Relaxed structures from a DFT study of Ir(cyclo[CCH2CH2CHCHCH2CH2CH])(EtCp) adsorbed on Ir(211)

They can include metastable forms and reference structures, such as a clean host or a free molecule. Learned potentials proposed many of the starting structures, and made any amorphous part.

A slab (C15H20Ir121), relaxed in rev-vdW-DF2 with the first 60 atoms held:
156
Lattice="13.643 0 0 -2.7286 13.3674 0 0 0 27.5" pbc="T T F"
Ir 6.822 0 6
Ir -0.273 1.337 6
Ir 6.276 2.674 6
Ir -0.819 4.01 6
Ir 5.73 5.347 6
Ir -1.364 6.684 6
Ir 5.184 8.02 6
Ir -1.91 9.357 6
Ir 4.639 10.694 6
Ir -2.456 12.031 6
Ir 2.183 0.446 6.788
Ir 8.732 1.782 6.788
Ir 1.637 3.119 6.788
Ir 8.186 4.456 6.788
Ir 1.091 5.792 6.788
Ir 7.64 7.129 6.788
Ir 0.546 8.466 6.788
Ir 7.094 9.803 6.788
Ir 0 11.139 6.788
Ir 6.549 12.476 6.788
Ir 11.187 0.891 7.575
Ir 4.093 2.228 7.575
Ir 10.642 3.565 7.575
Ir 3.547 4.901 7.575
Ir 10.096 6.238 7.575
Ir 3.002 7.575 7.575
Ir 9.55 8.912 7.575
Ir 2.456 10.248 7.575
Ir 9.004 11.585 7.575
Ir 1.91 12.922 7.575
Ir 0 0 8.363
Ir 6.549 1.337 8.363
Ir -0.546 2.674 8.363
Ir 6.003 4.01 8.363
Ir -1.091 5.347 8.363
Ir 5.457 6.684 8.363
Ir -1.637 8.02 8.363
Ir 4.912 9.357 8.363
Ir -2.183 10.694 8.363
Ir 4.366 12.031 8.363
Ir 9.004 0.446 9.151
Ir 1.91 1.782 9.151
Ir 8.459 3.119 9.151
Ir 1.364 4.456 9.151
Ir 7.913 5.792 9.151
Ir 0.819 7.129 9.151
Ir 7.367 8.466 9.151
Ir 0.273 9.803 9.151
Ir 6.822 11.139 9.151
Ir -0.273 12.476 9.151
Ir 4.366 0.891 9.938
Ir 10.914 2.228 9.938
Ir 3.82 3.565 9.938
Ir 10.369 4.901 9.938
Ir 3.274 6.238 9.938
Ir 9.823 7.575 9.938
Ir 2.729 8.912 9.938
Ir 9.277 10.248 9.938
Ir 2.183 11.585 9.938
Ir 8.732 12.922 9.938
Ir 13.346 1.331 10.712
Ir 6.25 2.676 10.726
Ir 12.805 3.992 10.703
Ir 5.705 5.348 10.732
Ir 12.251 6.673 10.726
Ir 5.169 8.015 10.723
Ir 11.707 9.356 10.711
Ir 4.614 10.688 10.722
Ir 11.16 12.026 10.715
Ir 4.067 13.365 10.72
Ir 2.15 0.447 11.452
Ir 8.695 1.784 11.461
Ir 1.609 3.113 11.463
Ir 8.158 4.455 11.466
Ir 1.055 5.78 11.483
Ir 7.617 7.121 11.466
Ir 0.508 8.442 11.479
Ir 7.059 9.794 11.46
Ir -0.034 11.136 11.452
Ir 6.511 12.47 11.456
Ir 11.186 0.901 12.262
Ir 4.095 2.259 12.274
Ir 10.638 3.576 12.27
Ir 3.543 4.915 12.295
Ir 10.094 6.237 12.278
Ir 3.005 7.565 12.275
Ir 9.56 8.904 12.267
Ir 2.463 10.241 12.261
Ir 9.009 11.582 12.263
Ir 1.914 12.939 12.257
Ir 6.532 1.338 13.143
Ir 13.084 2.664 13.113
Ir 5.999 4.021 13.146
Ir 12.539 5.309 13.11
Ir 5.473 6.682 13.148
Ir -1.642 8.039 13.141
Ir 4.907 9.348 13.139
Ir 11.457 10.7 13.127
Ir 4.356 12.031 13.143
Ir 10.904 13.362 13.135
Ir 8.97 0.441 13.777
Ir 1.887 1.753 13.767
Ir 8.435 3.119 13.786
Ir 1.323 4.427 13.818
Ir 7.927 5.791 13.804
Ir 0.751 7.164 13.811
Ir 7.361 8.463 13.789
Ir 0.243 9.839 13.784
Ir 6.796 11.137 13.778
Ir -0.299 12.479 13.779
Ir 4.267 0.869 14.504
Ir 10.813 2.179 14.497
Ir 2.616 8.949 14.492
Ir 9.172 10.261 14.504
Ir 2.081 11.585 14.499
Ir 8.618 12.903 14.498
Ir 3.681 3.539 14.596
Ir 10.34 4.838 14.629
Ir 3.142 6.28 14.577
Ir 9.807 7.624 14.587
Ir -1.308 6.414 15.484
C 1.082 4.332 15.929
H 0.392 3.512 16.165
C 2.532 4.111 16.337
C 0.668 5.722 16.397
C 2.013 6.437 16.439
C 10.601 7.631 16.413
H -1.254 8.897 16.522
C 3.075 5.468 16.62
C 10.332 4.788 16.788
H 8.269 5.433 16.799
H 2.081 7.425 16.909
C 11.907 7.984 16.895
H 10.164 3.718 17.002
H 2.74 3.305 17.06
H 12.378 4.351 17.141
H 5.103 5.016 17.137
H 8.597 7.697 17.122
C 11.717 5.227 17.175
H 4.668 6.721 17.31
C 9.199 5.627 17.355
C 9.515 7.142 17.372
H 0.352 5.675 17.453
C 4.299 5.694 17.469
C -1.36 7.519 18.292
H 9.006 5.305 18.396
H 9.786 7.466 18.39
H -0.275 7.672 18.412
C 11.93 6.02 18.498
C 3.996 5.469 18.958
H 3.653 4.441 19.144
H -0.907 5.537 19.072
H 11.035 5.92 19.131
H 11.804 8.148 19.066
H 3.212 6.157 19.309
H 4.896 5.641 19.567

A slab (C15H20Ir121), relaxed in rev-vdW-DF2 with the first 60 atoms held:
156
Lattice="13.643 0 0 -2.7286 13.3674 0 0 0 27.5" pbc="T T F"
Ir 6.822 0 6
Ir -0.273 1.337 6
Ir 6.276 2.674 6
Ir -0.819 4.01 6
Ir 5.73 5.347 6
Ir -1.364 6.684 6
Ir 5.184 8.02 6
Ir -1.91 9.357 6
Ir 4.639 10.694 6
Ir -2.456 12.031 6
Ir 2.183 0.446 6.788
Ir 8.732 1.782 6.788
Ir 1.637 3.119 6.788
Ir 8.186 4.456 6.788
Ir 1.091 5.792 6.788
Ir 7.64 7.129 6.788
Ir 0.546 8.466 6.788
Ir 7.094 9.803 6.788
Ir 0 11.139 6.788
Ir 6.549 12.476 6.788
Ir 11.187 0.891 7.575
Ir 4.093 2.228 7.575
Ir 10.642 3.565 7.575
Ir 3.547 4.901 7.575
Ir 10.096 6.238 7.575
Ir 3.002 7.575 7.575
Ir 9.55 8.912 7.575
Ir 2.456 10.248 7.575
Ir 9.004 11.585 7.575
Ir 1.91 12.922 7.575
Ir 0 0 8.363
Ir 6.549 1.337 8.363
Ir -0.546 2.674 8.363
Ir 6.003 4.01 8.363
Ir -1.091 5.347 8.363
Ir 5.457 6.684 8.363
Ir -1.637 8.02 8.363
Ir 4.912 9.357 8.363
Ir -2.183 10.694 8.363
Ir 4.366 12.031 8.363
Ir 9.004 0.446 9.151
Ir 1.91 1.782 9.151
Ir 8.459 3.119 9.151
Ir 1.364 4.456 9.151
Ir 7.913 5.792 9.151
Ir 0.819 7.129 9.151
Ir 7.367 8.466 9.151
Ir 0.273 9.803 9.151
Ir 6.822 11.139 9.151
Ir -0.273 12.476 9.151
Ir 4.366 0.891 9.938
Ir 10.914 2.228 9.938
Ir 3.82 3.565 9.938
Ir 10.369 4.901 9.938
Ir 3.274 6.238 9.938
Ir 9.823 7.575 9.938
Ir 2.729 8.912 9.938
Ir 9.277 10.248 9.938
Ir 2.183 11.585 9.938
Ir 8.732 12.922 9.938
Ir 6.798 0.005 10.714
Ir 13.348 1.326 10.724
Ir 6.25 2.669 10.716
Ir 12.8 4.003 10.72
Ir 5.705 5.345 10.716
Ir 12.253 6.681 10.722
Ir 5.16 8.02 10.727
Ir 11.707 9.355 10.722
Ir 4.61 10.698 10.732
Ir 11.172 12.023 10.719
Ir 2.157 0.428 11.465
Ir 8.704 1.775 11.464
Ir 1.601 3.106 11.456
Ir 8.154 4.445 11.451
Ir 1.052 5.784 11.453
Ir 7.605 7.125 11.453
Ir 0.512 8.461 11.462
Ir 7.056 9.813 11.479
Ir -0.026 11.131 11.46
Ir 6.509 12.472 11.495
Ir 11.187 0.877 12.285
Ir 4.098 2.217 12.264
Ir 10.647 3.548 12.263
Ir 3.551 4.9 12.251
Ir 10.104 6.231 12.256
Ir 3.001 7.583 12.262
Ir 9.554 8.923 12.262
Ir 2.453 10.24 12.278
Ir 9.005 11.604 12.278
Ir 1.923 12.915 12.272
Ir 13.635 0.006 13.125
Ir 6.538 1.342 13.121
Ir 13.086 2.663 13.125
Ir 5.992 4.013 13.136
Ir 12.539 5.338 13.145
Ir 5.448 6.681 13.143
Ir -1.636 8.023 13.149
Ir -2.183 10.702 13.149
Ir 4.916 9.356 13.162
Ir 4.36 12.059 13.16
Ir 8.968 0.486 13.84
Ir 1.887 1.776 13.782
Ir 8.428 3.149 13.765
Ir 1.334 4.445 13.775
Ir 7.885 5.79 13.778
Ir 0.794 7.108 13.776
Ir 7.351 8.43 13.787
Ir 0.251 9.801 13.791
Ir 6.787 11.08 13.83
Ir -0.276 12.462 13.794
Ir 4.257 0.899 14.504
Ir 3.709 3.544 14.499
Ir 10.27 4.9 14.499
Ir 3.171 6.179 14.489
Ir 9.73 7.541 14.498
Ir 2.668 8.857 14.502
Ir 9.195 10.175 14.495
Ir 10.821 2.23 14.567
Ir 2.096 11.561 14.61
Ir 8.643 12.843 14.577
Ir 4.71 11.14 15.648
C 8.79 0.631 15.956
H 7.854 1.144 16.206
H -0.121 1.798 16.152
C 10.053 1.385 16.352
H 2.656 8.308 16.428
H 5.07 8.51 16.369
C 2.62 11.361 16.525
C 7.726 12.403 16.468
C 6.22 12.587 16.477
C 11.079 0.336 16.619
H 3.457 13.346 16.615
C 4.534 9.319 16.876
H 8.162 11.532 16.969
H 9.946 2.2 17.086
C 3.502 12.343 17.055
C 13.094 1.838 17.166
H 12.465 2.74 17.227
C 3.096 8.999 17.225
H 1.143 9.928 17.16
C 2.175 10.213 17.413
H 10.229 13.054 17.392
C 12.301 0.569 17.47
H 5.951 12.581 17.542
H 6.391 10.1 17.562
C 5.309 10.26 17.592
H 0.28 1.958 17.879
H 3.059 8.323 18.103
H 11.949 0.602 18.522
H 2.166 10.536 18.467
C 3.954 12.281 18.504
H 4.538 13.184 18.732
C 4.784 11.006 18.819
H 3.069 12.337 19.16
H 4.18 10.303 19.418
H 5.638 11.278 19.457

A slab (C15H20Ir121), relaxed in rev-vdW-DF2 with the first 60 atoms held:
156
Lattice="13.643 0 0 -2.7286 13.3674 0 0 0 27.5" pbc="T T F"
Ir 6.822 0 6
Ir -0.273 1.337 6
Ir 6.276 2.674 6
Ir -0.819 4.01 6
Ir 5.73 5.347 6
Ir -1.364 6.684 6
Ir 5.184 8.02 6
Ir -1.91 9.357 6
Ir 4.639 10.694 6
Ir -2.456 12.031 6
Ir 2.183 0.446 6.788
Ir 8.732 1.782 6.788
Ir 1.637 3.119 6.788
Ir 8.186 4.456 6.788
Ir 1.091 5.792 6.788
Ir 7.64 7.129 6.788
Ir 0.546 8.466 6.788
Ir 7.094 9.803 6.788
Ir 0 11.139 6.788
Ir 6.549 12.476 6.788
Ir 11.187 0.891 7.575
Ir 4.093 2.228 7.575
Ir 10.642 3.565 7.575
Ir 3.547 4.901 7.575
Ir 10.096 6.238 7.575
Ir 3.002 7.575 7.575
Ir 9.55 8.912 7.575
Ir 2.456 10.248 7.575
Ir 9.004 11.585 7.575
Ir 1.91 12.922 7.575
Ir 0 0 8.363
Ir 6.549 1.337 8.363
Ir -0.546 2.674 8.363
Ir 6.003 4.01 8.363
Ir -1.091 5.347 8.363
Ir 5.457 6.684 8.363
Ir -1.637 8.02 8.363
Ir 4.912 9.357 8.363
Ir -2.183 10.694 8.363
Ir 4.366 12.031 8.363
Ir 9.004 0.446 9.151
Ir 1.91 1.782 9.151
Ir 8.459 3.119 9.151
Ir 1.364 4.456 9.151
Ir 7.913 5.792 9.151
Ir 0.819 7.129 9.151
Ir 7.367 8.466 9.151
Ir 0.273 9.803 9.151
Ir 6.822 11.139 9.151
Ir -0.273 12.476 9.151
Ir 4.366 0.891 9.938
Ir 10.914 2.228 9.938
Ir 3.82 3.565 9.938
Ir 10.369 4.901 9.938
Ir 3.274 6.238 9.938
Ir 9.823 7.575 9.938
Ir 2.729 8.912 9.938
Ir 9.277 10.248 9.938
Ir 2.183 11.585 9.938
Ir 8.732 12.922 9.938
Ir 13.344 1.328 10.726
Ir 6.25 2.668 10.72
Ir 12.801 4.006 10.704
Ir 5.708 5.347 10.719
Ir 12.253 6.672 10.709
Ir 5.163 8.02 10.721
Ir 11.703 9.351 10.726
Ir 4.623 10.692 10.715
Ir 11.165 12.03 10.732
Ir 4.081 13.362 10.711
Ir 1.6 3.108 11.447
Ir 1.058 5.787 11.448
Ir 2.14 0.429 11.478
Ir 8.695 1.777 11.452
Ir 8.147 4.455 11.459
Ir 7.613 7.133 11.462
Ir 0.495 8.47 11.474
Ir 7.067 9.798 11.465
Ir -0.05 11.139 11.488
Ir 6.515 12.466 11.458
Ir 3.009 7.579 12.25
Ir 11.191 0.901 12.259
Ir 4.088 2.225 12.253
Ir 10.643 3.579 12.262
Ir 3.557 4.909 12.251
Ir 10.1 6.241 12.258
Ir 9.552 8.912 12.286
Ir 2.444 10.25 12.255
Ir 9.02 11.568 12.27
Ir 1.894 12.914 12.256
Ir 6.522 1.331 13.138
Ir -0.549 2.689 13.114
Ir 5.989 4.004 13.137
Ir -1.086 5.345 13.116
Ir 5.462 6.692 13.143
Ir -1.631 7.987 13.138
Ir 4.909 9.355 13.146
Ir 11.455 10.666 13.145
Ir 4.332 12.031 13.137
Ir 13.634 0.032 13.29
Ir 8.947 0.445 13.773
Ir 1.927 1.83 13.774
Ir 8.407 3.112 13.768
Ir 1.357 4.459 13.78
Ir 7.881 5.792 13.776
Ir 0.835 7.106 13.759
Ir 7.36 8.478 13.804
Ir 6.767 11.125 13.785
Ir 0.239 9.807 13.854
Ir -0.314 12.443 13.9
Ir 4.286 0.886 14.503
Ir 10.777 2.233 14.485
Ir 3.747 3.568 14.504
Ir 10.252 4.844 14.489
Ir 3.198 6.224 14.499
Ir 2.648 8.889 14.495
Ir 2.104 11.556 14.514
Ir 8.553 12.926 14.483
Ir 9.732 7.494 14.583
Ir 9.249 10.322 14.592
C 0.262 0.114 15.466
Ir 11.665 9.242 15.566
H 0.54 1.152 15.725
C -1.412 12.448 15.752
H -0.751 5.89 15.954
H 0.468 7.92 15.989
C 9.868 13.046 16.068
C 10.009 11.571 16.271
C -2.159 11.249 16.352
H -0.627 12.808 16.439
C 10.432 7.567 16.453
C -0.469 7.901 16.563
H 10.78 5.462 16.781
C -0.966 6.508 16.842
H 11.939 1.558 16.881
H 9.207 9.243 16.939
C 11.176 6.441 17.138
H 9.391 11.207 17.102
C 12.067 0.514 17.232
C 10.161 8.765 17.175
H 0.05 9.83 17.294
C -0.705 9.04 17.364
H -1.858 11.164 17.408
H 11.065 0.154 17.519
H -0.374 6.069 17.669
H 0.362 0.868 18.189
H 10.968 6.474 18.221
C 13.004 0.489 18.448
C 10.666 9.058 18.569
C -1.447 8.941 18.694
H 10.35 10.081 18.828
H 10.391 12.836 18.843
H -1.175 7.979 19.16
H 12.602 1.118 19.255
H 10.154 8.401 19.296
H -1.073 9.72 19.374

A slab (C15H20Ir121), relaxed in rev-vdW-DF2 with the first 60 atoms held:
156
Lattice="13.643 0 0 -2.7286 13.3674 0 0 0 27.5" pbc="T T F"
Ir 6.822 0 6
Ir -0.273 1.337 6
Ir 6.276 2.674 6
Ir -0.819 4.01 6
Ir 5.73 5.347 6
Ir -1.364 6.684 6
Ir 5.184 8.02 6
Ir -1.91 9.357 6
Ir 4.639 10.694 6
Ir -2.456 12.031 6
Ir 2.183 0.446 6.788
Ir 8.732 1.782 6.788
Ir 1.637 3.119 6.788
Ir 8.186 4.456 6.788
Ir 1.091 5.792 6.788
Ir 7.64 7.129 6.788
Ir 0.546 8.466 6.788
Ir 7.094 9.803 6.788
Ir 0 11.139 6.788
Ir 6.549 12.476 6.788
Ir 11.187 0.891 7.575
Ir 4.093 2.228 7.575
Ir 10.642 3.565 7.575
Ir 3.547 4.901 7.575
Ir 10.096 6.238 7.575
Ir 3.002 7.575 7.575
Ir 9.55 8.912 7.575
Ir 2.456 10.248 7.575
Ir 9.004 11.585 7.575
Ir 1.91 12.922 7.575
Ir 0 0 8.363
Ir 6.549 1.337 8.363
Ir -0.546 2.674 8.363
Ir 6.003 4.01 8.363
Ir -1.091 5.347 8.363
Ir 5.457 6.684 8.363
Ir -1.637 8.02 8.363
Ir 4.912 9.357 8.363
Ir -2.183 10.694 8.363
Ir 4.366 12.031 8.363
Ir 9.004 0.446 9.151
Ir 1.91 1.782 9.151
Ir 8.459 3.119 9.151
Ir 1.364 4.456 9.151
Ir 7.913 5.792 9.151
Ir 0.819 7.129 9.151
Ir 7.367 8.466 9.151
Ir 0.273 9.803 9.151
Ir 6.822 11.139 9.151
Ir -0.273 12.476 9.151
Ir 4.366 0.891 9.938
Ir 10.914 2.228 9.938
Ir 3.82 3.565 9.938
Ir 10.369 4.901 9.938
Ir 3.274 6.238 9.938
Ir 9.823 7.575 9.938
Ir 2.729 8.912 9.938
Ir 9.277 10.248 9.938
Ir 2.183 11.585 9.938
Ir 8.732 12.922 9.938
Ir 13.346 1.33 10.718
Ir 6.248 2.676 10.729
Ir 12.801 4.01 10.723
Ir 5.711 5.331 10.711
Ir 12.269 6.683 10.716
Ir 5.157 8.012 10.715
Ir 11.722 9.352 10.712
Ir 4.614 10.705 10.688
Ir 11.173 12.027 10.715
Ir 4.07 13.363 10.703
Ir 2.151 0.442 11.455
Ir 8.69 1.773 11.46
Ir 1.604 3.116 11.46
Ir 8.137 4.447 11.482
Ir 1.066 5.792 11.466
Ir 7.6 7.107 11.478
Ir 0.517 8.456 11.463
Ir 7.052 9.798 11.476
Ir -0.036 11.129 11.457
Ir 6.522 12.45 11.478
Ir 10.075 6.235 12.25
Ir 9.546 8.908 12.245
Ir 11.191 0.879 12.252
Ir 4.109 2.231 12.268
Ir 10.64 3.567 12.258
Ir 3.563 4.924 12.276
Ir 3.005 7.579 12.276
Ir 2.45 10.239 12.266
Ir 8.979 11.572 12.251
Ir 1.916 12.911 12.268
Ir 4.89 9.381 13.044
Ir 6.547 1.319 13.104
Ir 13.09 2.671 13.132
Ir 5.453 6.69 13.114
Ir 11.998 8.021 13.145
Ir 11.428 10.696 13.142
Ir 4.355 12.032 13.071
Ir 10.884 13.354 13.147
Ir -1.092 5.369 13.15
Ir 6.016 3.973 13.391
Ir 9.005 0.413 13.782
Ir 1.859 1.767 13.781
Ir 8.504 3.08 13.791
Ir 1.312 4.46 13.778
Ir 0.831 7.144 13.808
Ir 7.368 8.439 13.792
Ir 0.227 9.798 13.771
Ir -0.326 12.466 13.766
Ir 7.862 5.798 13.913
Ir 6.737 11.069 14.036
Ir 4.229 0.856 14.491
Ir 10.864 2.194 14.501
Ir 3.642 3.533 14.508
Ir 10.321 4.889 14.5
Ir 9.764 7.556 14.504
Ir 9.208 10.216 14.501
Ir 2.071 11.608 14.5
Ir 8.629 12.887 14.504
Ir 3.271 6.215 14.59
Ir 2.641 8.971 14.604
Ir 5.142 8.215 15.381
C 6.223 4.1 15.635
H 8.002 2.811 15.78
C 6.842 5.476 15.796
C 5.898 10.374 15.816
H 6.449 1.994 16.027
H 4.981 12.302 16.004
C 4.798 4.166 16.105
H 2.805 11.765 16.239
C 6.982 2.936 16.25
C 4.465 5.598 16.309
C 5.743 6.394 16.346
H 7.579 9.103 16.33
H 7.72 5.474 16.462
C 4.954 11.342 16.54
C 6.551 9.368 16.612
C 3.009 9.564 16.639
C 3.467 10.996 16.805
H 4.521 3.475 16.921
H 1.985 9.441 17.041
H 3.743 5.79 17.116
C 3.976 8.554 17.168
H 6.007 6.704 17.371
H 3.43 7.626 17.361
H 5.428 11.54 17.519
C 7.236 3.073 17.756
H 3.206 11.336 17.827
H 7.877 3.937 17.985
H 7.741 2.172 18.133
C 6.296 9.194 18.093
H 6.293 3.19 18.311
H 6.912 8.348 18.435
C 4.814 8.934 18.411
H 6.681 10.075 18.64
H 4.364 9.813 18.899
H 4.736 8.12 19.148

A slab (C15H20Ir121), relaxed in rev-vdW-DF2 with the first 60 atoms held:
156
Lattice="13.643 0 0 -2.7286 13.3674 0 0 0 27.5" pbc="T T F"
Ir 6.822 0 6
Ir -0.273 1.337 6
Ir 6.276 2.674 6
Ir -0.819 4.01 6
Ir 5.73 5.347 6
Ir -1.364 6.684 6
Ir 5.184 8.02 6
Ir -1.91 9.357 6
Ir 4.639 10.694 6
Ir -2.456 12.031 6
Ir 2.183 0.446 6.788
Ir 8.732 1.782 6.788
Ir 1.637 3.119 6.788
Ir 8.186 4.456 6.788
Ir 1.091 5.792 6.788
Ir 7.64 7.129 6.788
Ir 0.546 8.466 6.788
Ir 7.094 9.803 6.788
Ir 0 11.139 6.788
Ir 6.549 12.476 6.788
Ir 11.187 0.891 7.575
Ir 4.093 2.228 7.575
Ir 10.642 3.565 7.575
Ir 3.547 4.901 7.575
Ir 10.096 6.238 7.575
Ir 3.002 7.575 7.575
Ir 9.55 8.912 7.575
Ir 2.456 10.248 7.575
Ir 9.004 11.585 7.575
Ir 1.91 12.922 7.575
Ir 0 0 8.363
Ir 6.549 1.337 8.363
Ir -0.546 2.674 8.363
Ir 6.003 4.01 8.363
Ir -1.091 5.347 8.363
Ir 5.457 6.684 8.363
Ir -1.637 8.02 8.363
Ir 4.912 9.357 8.363
Ir -2.183 10.694 8.363
Ir 4.366 12.031 8.363
Ir 9.004 0.446 9.151
Ir 1.91 1.782 9.151
Ir 8.459 3.119 9.151
Ir 1.364 4.456 9.151
Ir 7.913 5.792 9.151
Ir 0.819 7.129 9.151
Ir 7.367 8.466 9.151
Ir 0.273 9.803 9.151
Ir 6.822 11.139 9.151
Ir -0.273 12.476 9.151
Ir 4.366 0.891 9.938
Ir 10.914 2.228 9.938
Ir 3.82 3.565 9.938
Ir 10.369 4.901 9.938
Ir 3.274 6.238 9.938
Ir 9.823 7.575 9.938
Ir 2.729 8.912 9.938
Ir 9.277 10.248 9.938
Ir 2.183 11.585 9.938
Ir 8.732 12.922 9.938
Ir 13.346 1.334 10.717
Ir 6.253 2.662 10.706
Ir 12.8 4.009 10.724
Ir 5.706 5.346 10.725
Ir 12.256 6.678 10.724
Ir 5.155 8.015 10.722
Ir 11.704 9.352 10.717
Ir 4.612 10.687 10.716
Ir 11.161 12.027 10.717
Ir 4.065 13.357 10.707
Ir 6.517 12.469 11.445
Ir 2.151 0.447 11.459
Ir 8.698 1.781 11.451
Ir 1.611 3.123 11.463
Ir 8.157 4.462 11.48
Ir 1.068 5.787 11.463
Ir 7.611 7.122 11.476
Ir 0.51 8.456 11.455
Ir 7.062 9.797 11.453
Ir -0.038 11.133 11.454
Ir 11.187 0.925 12.283
Ir 4.091 2.247 12.278
Ir 10.651 3.577 12.27
Ir 3.544 4.906 12.281
Ir 10.098 6.198 12.305
Ir 3.004 7.546 12.295
Ir 9.56 8.896 12.276
Ir 2.462 10.241 12.265
Ir 9.014 11.596 12.255
Ir 1.907 12.934 12.265
Ir 6.537 1.316 13.114
Ir -0.525 2.679 13.142
Ir 5.998 3.975 13.089
Ir -1.638 8.02 13.133
Ir 4.906 9.353 13.132
Ir 11.457 10.695 13.138
Ir 4.359 12.024 13.134
Ir 10.907 13.364 13.136
Ir 12.54 5.343 13.15
Ir 5.457 6.7 13.16
Ir 8.432 3.044 13.747
Ir 8.97 0.421 13.77
Ir 1.903 1.785 13.78
Ir 1.343 4.443 13.771
Ir 0.781 7.138 13.776
Ir 7.341 8.521 13.781
Ir 0.245 9.803 13.777
Ir 6.794 11.149 13.775
Ir -0.302 12.477 13.778
Ir 7.843 5.843 13.925
Ir 4.276 0.85 14.511
Ir 10.873 2.159 14.53
Ir 9.765 7.65 14.502
Ir 2.611 8.923 14.5
Ir 9.177 10.274 14.496
Ir 2.07 11.564 14.497
Ir 8.626 12.904 14.494
Ir 3.809 3.554 14.612
Ir 10.203 4.876 14.675
Ir 3.181 6.26 14.659
Ir 5.75 5.227 15.41
H 7.787 2.753 15.661
C 8.537 5.594 15.864
H 11.33 2.787 16.395
H 9.649 7.589 16.352
C 10.476 3.552 16.45
C 2.556 5.284 16.522
C 7.536 4.74 16.565
C 11.012 4.902 16.631
H 12.101 5 16.571
H 1.468 5.275 16.62
H 3.844 1.195 16.708
C 7.874 3.269 16.663
C 3.347 4.015 16.685
C 3.376 6.428 16.828
C 9.162 6.623 16.791
H 1.736 2.609 16.894
C 9.281 3.001 17.225
C 4.682 4.489 17.163
C 4.711 5.928 17.207
H 2.99 7.382 17.189
H 9.405 1.909 17.3
H 7.128 2.727 17.269
C 2.657 2.88 17.437
C 10.31 5.91 17.543
H 8.414 7.076 17.468
H 7.353 5.129 17.588
C 3.498 1.634 17.677
H 5.322 3.848 17.77
H 5.397 6.52 17.816
H 11.038 6.651 17.905
H 2.917 0.852 18.185
H 4.4 1.837 18.273
H 9.317 3.392 18.261
H 2.336 3.281 18.422
H 9.895 5.404 18.433
